Relaxed crystal structures

NaCuO2 (C2/m), relaxed in PBE:
{"group": "C2/m", "cell": {"a": 6.666, "b": 2.771, "c": 6.383, "beta": 124.09}, "sites": [["Na", "2a", 0, 0, 0], ["Cu", "2d", 0, 0.5, 0.5], ["O", "4i", 0.1502, 0, 0.7298]]}

KCuO (Cmcm), relaxed in PBE:
{"group": "Cmcm", "cell": {"a": 5.268, "b": 10.195, "c": 4.999}, "sites": [["K", "4c", 0, 0.3009, 0.25], ["Cu", "4a", 0, 0, 0], ["O", "4c", 0, 0.8677, 0.25]]}

K3CuO2 (P42/mnm), relaxed in PBE:
{"group": "P4_2/mnm", "cell": {"a": 6.12, "c": 7.057}, "sites": [["K", "2a", 0, 0, 0], ["K", "4d", 0, 0.5, 0.25], ["Cu", "2b", 0, 0, 0.5], ["O", "4f", 0.2916, 0.2916, 0]]}

K2NaCuO2 (P42/mnm), relaxed in PBE:
{"group": "P4_2/mnm", "cell": {"a": 5.712, "c": 7.497}, "sites": [["Na", "2a", 0, 0, 0], ["K", "4d", 0, 0.5, 0.25], ["Cu", "2b", 0, 0, 0.5], ["O", "4f", 0.2752, 0.2752, 0]]}
